Relaxed surfaces of Zr3SiN (Cmcm)

Miller indices refer to the conventional cell with roughly a = 3.4 Å, b = 11.1 Å, c = 8.7 Å. A slab's termination, or an adsorbate's site, needn't be the most stable one. Unless it was free, the lattice is the bulk crystal's, which may come from another functional.

A (010) slab with OH added as an adsorbate (HN8OSi8Zr24), relaxed in r2SCAN with the first 28 atoms held:
42
Lattice="6.9457 0 0 0 8.6036 0 0 0 26.1955" pbc="T T F"
Si 0 6.453 6.485
Si 3.473 6.453 6.485
Zr 1.736 4.775 7.647
Zr 5.209 4.775 7.647
Zr 1.736 8.13 7.647
Zr 5.209 8.13 7.647
Zr 0 2.151 8.604
Zr 3.473 2.151 8.604
N 0 0.02 9.058
N 3.473 0.02 9.058
N 0 4.282 9.058
N 3.473 4.282 9.058
Zr 0 6.453 9.682
Zr 3.473 6.453 9.682
Zr 1.736 0.446 10.564
Zr 5.209 0.446 10.564
Zr 1.736 3.856 10.564
Zr 5.209 3.856 10.564
Si 1.736 6.453 11.834
Si 5.209 6.453 11.834
Si 0 2.151 11.861
Si 3.473 2.151 11.861
Zr 0 4.747 13.132
Zr 3.473 4.747 13.132
Zr 0 8.158 13.132
Zr 3.473 8.158 13.132
Zr 1.736 2.151 14.013
Zr 5.209 2.151 14.013
N 1.744 4.329 14.631
N 5.202 4.329 14.631
N 1.744 8.577 14.631
N 5.202 8.577 14.631
Zr 1.749 6.453 15.144
Zr 5.197 6.453 15.144
Zr 0 0.427 16.031
Zr 3.473 0.495 16.041
Zr 3.473 3.807 16.041
Zr 0 3.874 16.03
O 0 6.456 16.616
Si 1.684 2.151 17.169
Si 5.261 2.151 17.169
H 0 6.453 17.581
